Relaxed structures: F-43m GaAs(110) on Pm-3m KTaO3(110)

1 cell of GaAs(110) on 1 of KTaO3(110), with [1-10] along [001]; the film is strained by −0.3% and −0.3% in the plane and +0.3% along its normal. The learned potential PET-MAD placed the film on the substrate, for up to three pairs of terminations. DFT then relaxed up to 6 Å on each side of the interface, with the rest of the substrate held and the rest of the film rigid, and the same atoms of each slab alone.

The interface (12 As, 12 Ga, 7 K, 21 O and 7 Ta atoms), relaxed in r2SCAN+rVV10:
59
Lattice="3.982 0 0 0 5.6315 0 0 0 57.6" pbc="T T F"
O 1.993 3.974 7.016
K 3.981 5.551 7.783
O 0 2.581 8.371
Ta 1.983 2.902 8.451
O 1.992 1.135 9.566
O 1.988 4.091 9.854
Ta 1.99 0.048 11.14
K 3.981 2.818 11.194
O 0 5.622 11.177
O 1.991 1.408 12.555
O 1.991 4.224 12.555
K 0 0 13.963
O 0 2.816 13.963
Ta 1.991 2.816 13.963
O 1.991 1.408 15.37
O 1.991 4.224 15.37
O 0 0 16.778
Ta 1.991 0 16.778
K 0 2.816 16.778
O 1.991 1.408 18.186
O 1.991 4.224 18.186
K 0 0 19.594
O 0 2.816 19.594
Ta 1.991 2.816 19.594
O 1.991 4.199 21.004
O 1.991 1.408 21.058
Ta 1.988 0.008 22.41
K 3.979 2.797 22.358
O 0 5.589 22.399
O 1.99 4.087 23.753
O 1.992 1.12 24
O 3.981 2.637 25.059
Ta 1.981 2.815 25.087
K 3.977 5.45 25.596
O 1.994 3.797 26.654
As 0.012 1.584 28.219
Ga 2.002 2.962 28.457
Ga 0.011 0.327 30.274
As 2.002 4.543 30.312
As 0.011 1.702 32.311
Ga 2.002 3.117 32.294
Ga 0.009 0.301 34.305
As 2.001 4.52 34.305
As 0.01 1.704 36.308
Ga 2 3.116 36.308
Ga 0.009 0.301 38.312
As 2.001 4.52 38.312
As 0.01 1.704 40.315
Ga 2 3.116 40.315
Ga 0.009 0.301 42.318
As 2.001 4.52 42.318
As 0.01 1.704 44.322
Ga 2 3.116 44.322
Ga 0.012 0.284 46.306
As 2.002 4.494 46.341
As 0.014 1.712 48.306
Ga 2.006 3.13 48.413
Ga 0.006 5.526 49.897
As 1.998 4.335 50.572

The strained slab of F-43m GaAs(110) alone (12 As and 12 Ga atoms), relaxed in r2SCAN+rVV10:
24
Lattice="3.982 0 0 0 5.6315 0 0 0 35.84" pbc="T T F"
As 0.004 1.54 6.659
Ga 1.995 2.727 7.341
Ga 0.005 0.339 8.818
As 1.996 4.549 8.922
As 0.006 1.701 10.885
Ga 1.997 3.122 10.927
Ga 0.006 0.319 12.909
As 1.997 4.537 12.909
As 0.006 1.722 14.912
Ga 1.997 3.134 14.912
Ga 0.006 0.319 16.916
As 1.997 4.537 16.916
As 0.006 1.722 18.919
Ga 1.997 3.134 18.919
Ga 0.006 0.319 20.922
As 1.997 4.537 20.922
As 0.006 1.722 22.926
Ga 1.997 3.134 22.926
Ga 0.008 0.302 24.91
As 1.999 4.511 24.945
As 0.01 1.73 26.91
Ga 2.002 3.148 27.017
Ga 0.002 5.544 28.501
As 1.994 4.353 29.176
